Relaxed structures: amorphous SiO2/HfO2 with an oxide layer of 75% Tb and 25% Te

Each slab has the added oxide between SiO2 below and HfO2 above. Learned potentials melted, quenched and relaxed it. DFT then relaxed only its middle, for up to 12 steps.

A slab (Hf24O109Si24Tb6Te2), relaxed in r2SCAN:
165
Lattice="10.5 0 0 0 10.5 0 0 0 30" pbc="T T F"
O 7.487 4.775 5.473
O 4.785 4.361 5.582
O 6.222 2.207 5.745
O 2.153 3.563 5.942
O 9.976 4.324 5.906
O 9.567 6.902 5.938
Si 6.265 3.812 6.031
O 0.274 1.742 6.232
Si 8.825 5.439 6.236
O 1.538 8.068 6.158
O 9.984 9.557 6.327
O 6.051 10.086 6.305
O 8.296 1.01 6.399
Si 0.625 3.317 6.476
Si 3.409 4.463 6.465
O 2.889 5.972 6.487
O 4.306 8.141 6.562
Si 6.728 1.001 6.729
Si 10.488 8.053 6.676
Si 9.77 0.587 6.82
Si 2.859 7.511 6.927
Si 5.507 8.925 7.308
O 6.395 3.799 7.652
O 8.242 5.737 7.722
O 6.797 7.999 7.746
O 0.604 3.731 8.031
O 3.838 4.085 7.999
O 0.049 7.833 8.328
O 9.853 0.628 8.427
O 6.477 1.127 8.357
Si 7.15 6.618 8.539
O 2.609 7.785 8.51
O 4.895 9.647 8.627
Si 5.287 4.387 8.661
O 5.663 5.964 8.727
Si 1.268 7.207 9.269
O 1.839 1.064 9.362
Si 5.521 0.378 9.452
Si 0.196 4.257 9.488
O 1.188 5.574 9.512
Si 0.269 1.194 9.659
O 7.862 7.063 9.899
O 4.298 1.266 9.967
O 9.328 4.871 10.121
O 0.038 2.753 10.164
O 5.449 3.935 10.198
Si 2.846 1.265 10.663
O 1.252 7.744 10.78
O 6.369 10.451 10.759
Si 8.536 6.039 10.938
O 10.426 0.314 11.019
O 2.616 2.581 11.523
Si 6.126 4.24 11.653
O 7.298 5.349 11.687
O 2.428 10.481 11.651
Te 8.407 1.865 11.865
O 9.523 6.867 11.886
O 6.805 2.83 12.067
Si 0.518 7.423 12.2
Si 0.929 10.351 12.26
Si 6.105 0.019 12.397
O 4.984 1.015 12.849
O 5.084 4.521 12.826
O 0.495 8.906 12.842
O 7.634 0.46 12.93
O 5.694 9.052 12.91
O 9.344 2.841 13.078
O 1.172 6.397 13.255
Tb 3.788 2.677 13.363
O 0.636 0.806 13.527
Tb 0.235 4.216 14.146
O 4.044 7.199 14.083
O 6.553 7.08 14.214
Si 5.34 8.173 14.203
O 9.062 5.505 14.343
O 2.643 4.414 14.382
Tb 5.432 5.261 14.946
Si 1.113 1.141 15.047
O 2.644 1.606 14.954
Hf 2.388 6.423 14.99
Te 8.409 7.005 15.22
O 5.051 3.176 15.534
O 5.17 8.968 15.613
O 0.403 2.49 15.68
O 0.707 0.026 16.145
O 0.984 5.182 16.059
O 7.287 5.746 16.208
O 1.56 7.671 16.244
O 6.768 0.328 16.377
O 3.825 5.79 16.44
Tb 2.647 3.423 16.472
Hf 5.654 1.879 16.913
O 9.475 7.018 16.938
Si 6.127 9.427 16.885
O 7.08 8.167 17.162
O 3.826 1.405 17.36
Hf 0.58 8.917 17.412
Hf 0.427 5.732 17.929
Tb 10.494 1.606 17.968
O 1.011 3.744 18.226
Hf 7.612 6.396 18.209
O 5.37 9.807 18.318
O 9.597 10.025 18.316
O 3.669 3.878 18.41
Hf 4.058 5.872 18.485
O 2.154 9.52 18.463
O 6.336 2.578 18.555
O 9.117 5.129 18.67
O 6.002 5.313 18.657
O 2.128 6.152 18.935
Hf 3.42 0.586 19.143
O 0.099 7.672 19.091
O 1.725 1.625 19.381
O 9.115 2.143 19.41
O 4.426 7.476 19.621
O 7.552 7.641 19.771
Hf 2.315 3.505 20.011
Hf 5.569 3.597 20.073
Hf 9.235 9.088 20.071
Hf 9.208 3.808 20.243
Tb 2.156 8.117 20.2
Hf 5.826 8.838 20.167
O 4.066 2.16 20.292
O 3.963 4.817 20.631
O 7.376 4.433 20.712
O 0.57 4.515 20.691
O 4.014 9.841 20.652
O 7.47 10.01 20.66
O 0.476 9.719 20.755
O 2.231 3.436 22.315
O 5.733 3.433 22.313
O 9.228 3.435 22.312
O 2.235 8.686 22.319
O 5.729 8.684 22.312
O 9.23 8.683 22.315
O 2.231 0.713 22.511
O 5.729 0.712 22.512
O 9.23 0.711 22.509
O 2.231 5.964 22.509
O 5.731 5.961 22.507
O 9.231 5.963 22.509
Hf 3.981 4.849 22.795
Hf 7.48 4.849 22.796
Hf 0.48 4.851 22.797
Hf 0.48 10.1 22.8
Hf 3.979 10.098 22.8
Hf 7.478 10.099 22.797
Hf 2.23 2.186 23.899
Hf 5.73 2.187 23.9
Hf 9.229 2.187 23.897
Hf 2.232 7.435 23.901
Hf 5.731 7.436 23.897
Hf 9.231 7.436 23.9
O 0.479 1.041 24.324
O 3.978 1.04 24.326
O 7.48 1.041 24.322
O 0.477 3.483 24.27
O 3.981 3.481 24.271
O 7.48 3.483 24.273
O 0.481 6.29 24.323
O 3.982 6.288 24.322
O 7.481 6.29 24.321
O 0.479 8.732 24.275
O 3.984 8.731 24.277
O 7.478 8.732 24.272

A slab (Hf24O109Si24Tb6Te2), relaxed in r2SCAN:
165
Lattice="10.5 0 0 0 10.5 0 0 0 29" pbc="T T F"
O 8.751 1.072 5.047
O 0.899 1.515 5.163
O 9.747 3.645 5.254
O 7.981 8.925 5.324
O 6.188 0.344 5.524
O 9.071 6.394 5.531
O 3.649 1.097 5.578
Si 9.928 2.061 5.634
Si 7.746 10.481 5.764
O 7.373 4.471 5.903
Si 8.949 4.845 6.036
Si 2.13 1.106 6.162
Si 8.864 7.868 6.206
O 10.311 8.581 6.285
Si 5.07 1.144 6.377
O 5.533 2.681 6.543
O 1.906 10.106 6.738
Si 6.373 3.944 7.053
O 9.815 1.931 7.263
O 2.064 2.247 7.295
O 8.029 0.079 7.37
O 5.334 5.141 7.394
Si 0.784 9.171 7.422
O 9.45 4.824 7.593
O 8.181 7.773 7.691
O 4.922 0.519 7.877
O 1.421 7.861 8.107
Si 9.256 0.728 8.202
O 7.304 3.575 8.347
O 10.433 10.126 8.434
O 3.167 4.187 8.544
Si 4.35 5.271 8.663
O 3.718 6.763 8.742
Si 2.384 2.801 8.759
Si 8.426 4.671 8.86
Si 7.666 7.575 9.231
O 7.523 5.945 9.273
Si 2.189 7.11 9.302
Si 4.632 0.867 9.4
O 3.263 1.716 9.57
O 1.052 3.163 9.575
O 8.874 1.151 9.691
O 1.268 5.832 9.756
O 6.398 8.398 9.808
O 5.884 1.756 9.961
O 9.396 4.428 10.138
O 5.127 4.89 10.057
O 4.54 9.987 10.177
Si 0.523 4.497 10.329
O 8.89 7.873 10.342
O 2.268 8.108 10.566
Si 9.153 1.002 11.271
Si 5.615 9.295 11.284
Si 6.364 1.769 11.513
Si 4.844 4.458 11.589
O 3.299 4.032 11.668
O 0.115 1.451 11.75
Si 8.448 8.502 11.765
O 7.954 1.921 11.868
O 0.769 4.366 11.928
Si 2.749 8.833 11.926
O 9.046 9.995 11.865
O 2.315 10.403 11.939
O 5.954 0.287 12.087
O 5.742 3.161 12.125
O 6.857 8.45 12.106
O 4.375 8.565 12.137
O 5.241 5.653 12.6
Si 1.318 0.933 12.72
Si 2.105 3.921 12.764
O 9.022 7.576 12.974
O 2.026 2.323 13.191
O 2.194 8.054 13.249
Tb 7.405 5.946 13.322
O 0.777 0.103 13.991
O 2.364 4.884 13.999
Tb 4.298 7.217 14.139
O 8.621 4.317 14.182
Tb 0.219 8.222 14.28
Te 8.539 2.631 15.013
O 6.234 6.343 15.02
O 4.687 9.221 15.017
Te 4.886 0.558 15.063
O 0.135 6.714 15.801
O 6.407 0.811 16.14
O 3.366 1.012 16.132
O 10.092 2.488 16.118
Tb 1.766 5.224 16.126
Tb 1.156 0.416 16.178
O 7.223 3.289 16.225
O 3.484 6.694 16.156
O 10.309 9.227 16.18
Tb 5.428 4.844 16.449
O 3.564 3.748 16.63
Hf 10.136 7.761 17.569
O 2.167 9.339 17.605
O 0.985 4.056 17.862
O 8.313 8.848 17.927
O 8.731 1.022 17.984
Hf 6.885 1.967 17.97
O 8.575 6.379 18.011
O 1.532 1.433 18.147
Hf 3.445 2.36 18.102
O 5.221 6.234 18.095
O 1.527 6.663 18.094
Hf 3.341 7.755 18.065
O 5.188 8.772 18.054
O 5.012 1.092 18.197
O 5.587 3.567 18.419
Hf 10.185 2.543 18.527
Hf 6.841 7.646 18.532
O 8.296 3.444 18.662
O 10.487 9.112 19.221
O 3.189 3.847 19.503
Hf 1.478 5.144 19.545
Hf 8.665 10.161 19.509
Hf 1.692 10.254 19.51
Hf 8.744 5.144 19.622
Hf 5.052 10.153 19.618
Hf 4.884 5.007 19.667
O 3.315 9.011 19.818
O 6.906 1.046 19.912
O 3.337 1.075 20.027
O 10.319 1.059 20.044
O 10.385 3.847 20.045
O 6.855 6.091 20.044
O 3.349 6.355 19.953
O 6.862 8.967 20.006
O 10.332 6.374 20.064
O 1.602 5.162 21.704
O 5.094 5.155 21.701
O 8.595 5.156 21.699
O 1.595 10.412 21.699
O 5.096 10.407 21.697
O 8.6 10.405 21.697
O 1.597 2.439 21.89
O 5.097 2.433 21.894
O 8.599 2.432 21.893
O 1.599 7.688 21.893
O 5.097 7.681 21.895
O 8.599 7.682 21.894
Hf 3.345 1.321 22.179
Hf 6.847 1.319 22.181
Hf 10.349 1.32 22.183
Hf 3.347 6.569 22.188
Hf 6.847 6.568 22.184
Hf 10.349 6.571 22.183
Hf 1.598 3.905 23.285
Hf 5.096 3.904 23.285
Hf 8.598 3.903 23.282
Hf 1.598 9.158 23.283
Hf 5.098 9.155 23.281
Hf 8.599 9.155 23.282
O 3.345 2.756 23.708
O 6.848 2.756 23.707
O 10.349 2.756 23.71
O 3.348 5.199 23.664
O 6.846 5.197 23.657
O 10.345 5.197 23.654
O 3.348 8.009 23.711
O 6.848 8.007 23.708
O 10.349 8.007 23.71
O 3.346 10.45 23.652
O 6.847 10.448 23.654
O 10.346 10.448 23.657

A slab (Hf24O109Si24Tb6Te2), relaxed in r2SCAN:
165
Lattice="10.5 0 0 0 10.5 0 0 0 30" pbc="T T F"
O 8.5 3.417 5.157
O 6.526 1.433 5.676
Si 7.221 2.867 6.077
O 3.839 0.305 6.245
O 5.876 3.805 6.29
Si 9.366 3.855 6.547
Si 5.399 0.698 6.642
O 9.153 5.465 6.699
O 0.466 3.497 6.767
O 6.089 9.77 6.91
O 1.533 9.385 7.097
Si 2.679 0.043 7.393
O 8.234 2.994 7.429
O 3.312 3.668 7.39
O 7.688 7.738 7.487
O 1.906 1.447 7.625
Si 4.943 3.433 7.601
Si 1.785 3.06 7.692
O 5.182 1.82 7.832
Si 8.811 6.591 7.82
O 10.291 7.312 8.012
Si 6.584 8.789 8.077
Si 1.046 8.331 8.275
O 2.461 7.602 8.719
O 5.242 8.067 8.7
O 3.459 9.999 8.739
O 5.672 4.279 8.78
O 8.081 5.749 9.018
O 7.314 9.8 9.126
O 1.367 3.552 9.188
Si 3.756 8.474 9.271
O 0.505 9.265 9.489
Si 6.942 4.798 9.659
O 7.58 3.413 10.165
O 9.029 7.435 10.645
Si 1.607 3.976 10.749
Si 10.07 8.703 10.74
Si 7.465 10.066 10.702
O 3.904 8.3 10.887
O 6.974 1.052 11.046
O 6.731 5.773 10.967
O 3.143 3.559 11.107
O 1.387 5.576 11.089
O 9.063 9.913 11.202
Si 7.152 2.572 11.463
Si 8.163 6.348 11.592
O 6.566 9.094 11.562
O 0.49 3.218 11.668
O 0.748 8.18 11.73
O 9.162 5.071 11.784
O 5.733 3.14 12.063
Si 1.314 6.74 12.222
Si 4.096 3.041 12.327
O 3.789 1.463 12.526
O 8.431 2.646 12.468
Si 9.661 3.709 12.479
Si 3.852 8.152 12.505
O 2.811 6.947 12.804
O 7.878 6.957 13.021
O 3.251 9.522 13.111
O 0.366 6.427 13.506
O 5.12 7.794 13.55
Tb 7.283 8.887 13.532
Si 3.828 0.403 13.729
O 3.801 3.845 13.672
O 10.165 3.879 14.044
O 5.37 0.155 14.284
O 9.268 8.556 14.647
Si 10.125 7.178 14.732
O 7.523 3.924 14.768
O 2.842 0.767 14.98
Tb 5.417 4.184 15.03
Si 5.117 7.662 15.256
Te 9.123 4.013 15.638
O 9.13 6.198 15.571
O 9.254 1.905 15.736
O 6.384 8.647 15.691
O 5.442 6.203 15.775
O 0.862 7.568 15.797
O 3.675 8.138 15.78
O 5.262 2.255 16.131
Te 2.28 5.881 16.082
Hf 5.811 0.376 16.264
Tb 2.078 9.508 16.296
O 3.634 4.431 16.604
Tb 3.058 2.256 16.742
O 10.24 9.923 16.678
Si 9.971 1.027 16.843
O 0.869 4.801 16.784
Tb 8.622 8.375 16.855
O 1.081 1.303 17.108
O 7.621 10.461 17.11
O 4.093 0.102 17.215
O 2.409 6.54 17.89
O 9.503 1.347 18.471
O 9.292 6.768 18.588
Tb 4.391 5.375 18.667
O 6.272 6.711 18.742
O 2.28 9.337 18.727
O 5.962 1.375 18.842
O 6.26 4.098 18.795
O 2.398 4.068 18.902
O 9.489 4.186 18.87
Hf 0.743 5.281 18.882
O 2.638 1.388 18.991
O 5.984 9.383 18.987
O 9.418 9.389 18.982
Hf 0.779 0.242 19.175
Hf 7.682 0.171 19.182
Hf 4.328 0.209 19.293
Hf 7.778 5.464 19.257
O 0.849 6.891 20.198
O 4.112 6.976 20.213
Hf 6.027 2.832 20.364
Hf 9.525 2.862 20.4
Hf 5.993 7.949 20.359
Hf 9.499 7.99 20.381
Hf 2.475 8.104 20.367
O 7.852 1.687 20.525
Hf 2.588 2.842 20.451
O 0.685 1.667 20.553
O 4.337 1.664 20.744
O 7.803 6.853 20.748
O 0.716 4.213 20.817
O 4.31 4.17 20.757
O 0.755 9.438 20.842
O 7.788 4.186 20.886
O 4.152 9.415 20.858
O 7.731 9.392 20.852
O 2.502 3.028 22.51
O 5.998 3.032 22.513
O 9.504 3.036 22.508
O 2.503 8.28 22.501
O 6.003 8.284 22.505
O 9.503 8.286 22.509
O 2.504 0.307 22.703
O 6.005 0.311 22.698
O 9.504 0.312 22.695
O 2.502 5.554 22.697
O 6.004 5.559 22.7
O 9.502 5.563 22.706
Hf 0.75 4.444 22.992
Hf 4.253 4.439 22.991
Hf 7.754 4.446 22.994
Hf 0.753 9.694 22.987
Hf 4.255 9.693 22.987
Hf 7.754 9.695 22.988
Hf 2.504 1.777 24.094
Hf 6.004 1.777 24.093
Hf 9.505 1.779 24.09
Hf 2.504 7.028 24.085
Hf 6.004 7.03 24.088
Hf 9.504 7.033 24.094
O 0.752 0.629 24.516
O 4.256 0.63 24.515
O 7.754 0.629 24.516
O 0.749 3.071 24.466
O 4.249 3.072 24.47
O 7.755 3.071 24.464
O 0.755 5.882 24.517
O 4.253 5.881 24.511
O 7.751 5.883 24.522
O 0.755 8.323 24.46
O 4.253 8.322 24.459
O 7.753 8.325 24.462

A slab (Hf24O109Si24Tb6Te2), relaxed in r2SCAN:
165
Lattice="10.5 0 0 0 10.5 0 0 0 29" pbc="T T F"
O 1.021 2.878 5.088
O 8.848 3.365 5.068
O 9.662 0.844 5.219
O 8.934 8.699 5.216
O 3.728 3.622 5.254
O 1.872 5.429 5.275
O 8.555 5.945 5.298
O 5.6 1.878 5.556
Si 10.038 2.383 5.608
O 6.349 4.383 5.55
Si 2.183 3.877 5.684
Si 7.954 4.515 5.814
O 3.03 7.819 5.902
Si 5.149 3.364 6.002
Si 9.135 7.288 6.017
Si 8.817 10.15 5.95
O 4.617 9.996 6.071
O 7.244 10.468 6.067
Si 1.817 6.752 6.23
O 0.26 7.228 6.195
Si 5.798 0.552 6.447
Si 4.233 8.568 6.737
O 5.679 7.827 6.932
O 10.024 2.492 7.236
O 2.139 3.711 7.305
O 8.171 4.303 7.43
O 8.223 7.359 7.376
O 9.385 9.998 7.452
O 4.959 3.397 7.63
O 2.187 6.271 7.742
O 5.723 0.973 8.029
Si 6.803 7.678 8.101
Si 9.48 3.697 8.178
O 1.15 9.013 8.249
O 0.044 4.913 8.281
Si 1.66 4.864 8.337
O 3.749 8.803 8.251
Si 10.202 9.527 8.733
Si 5.332 2.377 8.779
O 6.428 6.183 8.796
Si 2.467 8.815 9.181
O 6.814 8.85 9.189
O 10.17 0.44 9.605
O 9.195 2.976 9.58
O 6.441 3.27 9.602
O 3.982 2.339 9.668
O 2.171 4.377 9.791
Si 6.204 4.963 9.821
O 9.776 8.398 9.851
O 4.615 4.913 10.231
O 2.68 7.552 10.182
O 2.399 10.068 10.199
Si 3.515 3.735 10.426
Si 9.425 1.606 10.464
O 7.968 1.112 11.022
O 7.109 5.135 11.125
Tb 6.676 9.819 11.091
Si 9.847 8.34 11.501
Si 3.466 7.552 11.616
O 10.359 2.096 11.698
O 5.074 7.729 11.654
Si 1.89 9.981 11.738
O 5.18 1.082 12.023
O 3.478 3.211 11.965
O 8.292 8.429 12.002
O 0.329 9.595 11.956
O 0.155 7.046 12.107
O 2.336 0.889 12.326
O 0.774 4.532 12.257
O 2.86 6.204 12.322
Tb 6.885 3.153 12.364
Si 3.758 1.672 12.534
O 2.806 8.819 12.467
Si 10.323 3.315 12.799
Si 1.216 5.985 12.794
Tb 6.695 6.578 12.764
O 8.817 3.821 12.969
O 5.617 4.827 13.521
O 3.684 1.796 14.148
O 0.548 2.784 14.177
O 7.178 2.124 14.334
O 1.503 6.042 14.359
O 6.112 7.693 14.502
Tb 3.681 5.392 14.633
O 1.114 0.075 15.239
Hf 1.971 1.991 15.213
Te 2.018 8.942 15.404
Te 5.905 1.82 15.61
O 3.009 3.654 15.837
O 3.621 9.957 15.754
O 6.339 10.473 15.764
O 3.729 7.262 15.933
Hf 5.417 8.656 15.965
O 7.005 2.016 17.202
O 1.964 1.737 17.338
O 1.873 8.785 17.34
O 6.919 8.421 17.376
Tb 8.379 0.02 17.542
O 9.731 1.768 17.564
O 7.155 5.454 17.595
O 9.605 8.65 17.613
O 4.43 1.748 17.747
O 2 5.336 17.709
O 4.481 5.251 17.692
O 9.772 5.498 17.677
Tb 8.498 3.652 17.777
Hf 3.147 3.591 17.912
O 4.41 8.823 17.904
Hf 3.224 0.087 18.026
Hf 3.212 6.932 17.997
Hf 8.389 6.998 18.07
O 6.888 0.056 19.137
Hf 0.469 1.771 19.118
Hf 5.825 1.845 19.236
Hf 0.58 5.311 19.184
Hf 5.865 5.264 19.192
Hf 0.426 8.812 19.162
O 1.687 0.012 19.277
O 1.682 3.451 19.293
Hf 5.877 8.774 19.294
O 6.954 3.506 19.377
O 1.688 7.182 19.353
O 9.669 0.02 19.597
O 4.427 3.538 19.638
O 9.729 3.558 19.626
O 4.458 6.989 19.645
O 7.012 7.077 19.579
O 4.405 0.078 19.702
O 9.677 7.071 19.691
O 0.324 1.797 21.309
O 5.577 1.8 21.329
O 0.324 5.292 21.313
O 5.574 5.298 21.328
O 0.325 8.797 21.311
O 5.577 8.793 21.327
O 3.048 1.796 21.516
O 8.295 1.793 21.512
O 3.05 5.292 21.518
O 8.295 5.294 21.506
O 3.051 8.797 21.517
O 8.296 8.793 21.503
Hf 4.165 0.046 21.81
Hf 9.413 0.043 21.79
Hf 4.167 3.543 21.814
Hf 9.413 3.544 21.791
Hf 4.167 7.045 21.811
Hf 9.415 7.043 21.791
Hf 1.572 1.793 22.899
Hf 6.831 1.792 22.91
Hf 1.576 5.291 22.901
Hf 6.832 5.293 22.907
Hf 1.576 8.794 22.898
Hf 6.833 8.791 22.906
O 0.28 0.049 23.264
O 2.721 0.044 23.331
O 5.536 0.046 23.282
O 7.979 0.038 23.324
O 0.282 3.543 23.266
O 2.724 3.541 23.335
O 5.537 3.547 23.287
O 7.98 3.544 23.324
O 0.283 7.044 23.265
O 2.722 7.044 23.328
O 5.536 7.045 23.287
O 7.98 7.043 23.322

A slab (Hf24O109Si24Tb6Te2), relaxed in r2SCAN:
165
Lattice="10.5 0 0 0 10.5 0 0 0 30" pbc="T T F"
O 0.058 4.29 5.408
O 0.013 8.662 5.4
O 9.067 2.102 5.516
O 8.322 10.027 5.479
O 1.52 6.485 5.65
O 8.272 7.332 5.673
O 2.578 8.879 5.739
O 6.614 1.457 5.797
O 2.605 4.09 5.773
O 8.034 4.657 5.87
Si 9.034 8.709 6.049
Si 9.26 3.594 6.077
Si 1.323 4.971 6.147
Si 1.286 8.006 6.128
Si 8.101 0.973 6.152
O 4.821 10.1 6.163
O 4.25 2.17 6.257
O 4.728 7.453 6.294
O 4.949 4.838 6.595
Si 3.943 8.838 6.59
Si 5.319 1.043 6.653
Si 3.852 3.66 6.685
Si 8.076 6.075 6.677
Si 5.199 6.271 7.3
O 6.773 6.34 7.561
O 9.481 3.463 7.694
O 1.049 8.034 7.74
O 9.126 8.83 7.674
O 8.233 0.871 7.775
O 1.112 4.947 7.775
O 9.29 6.03 7.758
O 5.707 0.946 8.243
O 3.523 3.583 8.245
O 3.565 8.89 8.169
Si 10.117 4.784 8.398
O 4.507 6.543 8.747
Si 10.39 8.672 8.676
Si 7.152 0.854 8.994
O 1.491 1.993 9.022
O 0.324 10.171 9.063
Si 3.6 7.757 9.363
Si 2.675 3.093 9.538
Si 0.708 0.942 9.915
O 7.408 2.139 9.919
O 10.337 5.128 9.945
O 2.236 7.001 9.926
O 10.136 7.805 9.973
O 7.287 10.047 9.977
O 2.17 4.404 10.395
O 7.033 7.4 10.402
Si 1.322 5.778 10.548
O 3.517 2.315 10.643
O 4.047 8.683 10.609
O 10.048 1.707 10.771
Si 7.258 8.828 11.093
Tb 8.64 6.257 11.152
O 1.42 0.37 11.309
O 7.777 4.343 11.31
Si 7.304 2.826 11.393
O 5.763 2.659 11.835
Tb 0.383 8.696 11.898
O 0.75 6.298 11.964
O 8.641 8.572 11.973
Si 4.426 9.377 12.032
Si 4.282 2.098 12.069
O 4.235 0.465 12.212
Si 0.281 1.369 12.224
O 6.034 9.115 12.189
O 8.136 2.015 12.579
O 10.204 0.087 13.024
O 0.797 2.583 13.05
O 3.437 8.623 13.1
O 3.706 2.925 13.356
Tb 1.84 4.239 14.05
O 0.967 8.514 14.075
Si 8.021 2.242 14.196
Si 2.512 7.995 14.326
O 8.711 3.714 14.45
O 2.683 6.378 14.396
O 6.499 2.19 14.676
Hf 9.996 10.021 14.921
O 8.885 1.138 15.027
O 8.36 8.818 15.062
Te 6.472 9.326 15.147
O 3.99 0.864 15.322
Hf 4.719 2.785 15.408
O 9.02 6.14 15.555
O 3.034 3.956 15.814
O 3.085 8.501 15.757
O 6.013 7.669 15.87
O 0.506 4.175 15.962
O 5.58 4.6 16.13
Te 9.147 4.424 16.183
O 0.905 10.47 16.199
Tb 3.902 6.13 16.383
Hf 3.05 10.392 16.664
O 6.941 10.066 16.786
Tb 8.133 7.507 17.101
O 5.061 2.282 17.357
O 2.282 1.432 17.861
Tb 1.824 3.653 17.885
O 2.176 6.344 17.948
O 4.534 10.018 17.931
O 9.96 9.045 18.031
Hf 5.953 4.166 18.129
O 7.285 5.67 18.141
Hf 6.194 0.82 18.242
O 3.939 4.718 18.213
Hf 0.565 0.414 18.259
O 9.87 6.276 18.288
O 10.368 2.34 18.375
O 7.245 2.631 18.387
O 2.077 9.38 18.644
Hf 0.882 7.583 18.829
O 8.128 0.427 18.958
O 7.64 7.978 19.209
O 4.356 7.547 19.497
Hf 8.793 2.319 19.679
Hf 3.93 9.406 19.812
Hf 3.373 5.799 19.858
Hf 8.542 6.105 19.851
Hf 8.812 9.335 19.964
O 5.458 0.407 20.083
O 5.53 4.508 20.134
O 0.04 0.195 20.204
O 8.431 4.158 20.171
O 1.828 4.33 20.187
O 9.972 7.723 20.432
O 1.884 7.112 20.567
O 7.624 1.733 21.312
O 2.688 10.059 21.411
O 10.148 2.325 21.469
O 9.896 5.572 21.644
O 7.603 6.621 21.674
O 7.775 9.452 21.73
O 4.186 5.835 21.79
O 5.091 9.21 21.871
Hf 0.694 4.004 22.036
Hf 6.12 0.555 22.139
Hf 0.98 0.659 22.071
Hf 5.678 4.317 22.056
O 4.983 2.395 22.211
Hf 0.586 7.266 22.293
O 0.128 9.235 22.407
O 2.007 2.555 22.563
Hf 6.258 7.739 22.818
Hf 8.678 2.24 22.981
O 1.622 5.461 23.042
O 7.311 3.735 23.103
Hf 8.466 5.548 23.198
Hf 3.466 9.375 23.274
Hf 8.851 9.519 23.44
O 6.188 5.811 23.505
O 2.169 7.789 23.5
O 7.5 0.697 23.647
O 9.998 0.791 23.592
Hf 3.593 2.146 23.644
O 9.774 3.929 23.624
Hf 3.476 6.048 23.605
O 9.549 7.208 23.684
O 2.271 0.438 23.804
O 4.784 0.456 23.765
O 4.554 7.761 24.038
O 3.923 4.096 24.119
O 7.317 8.497 24.211
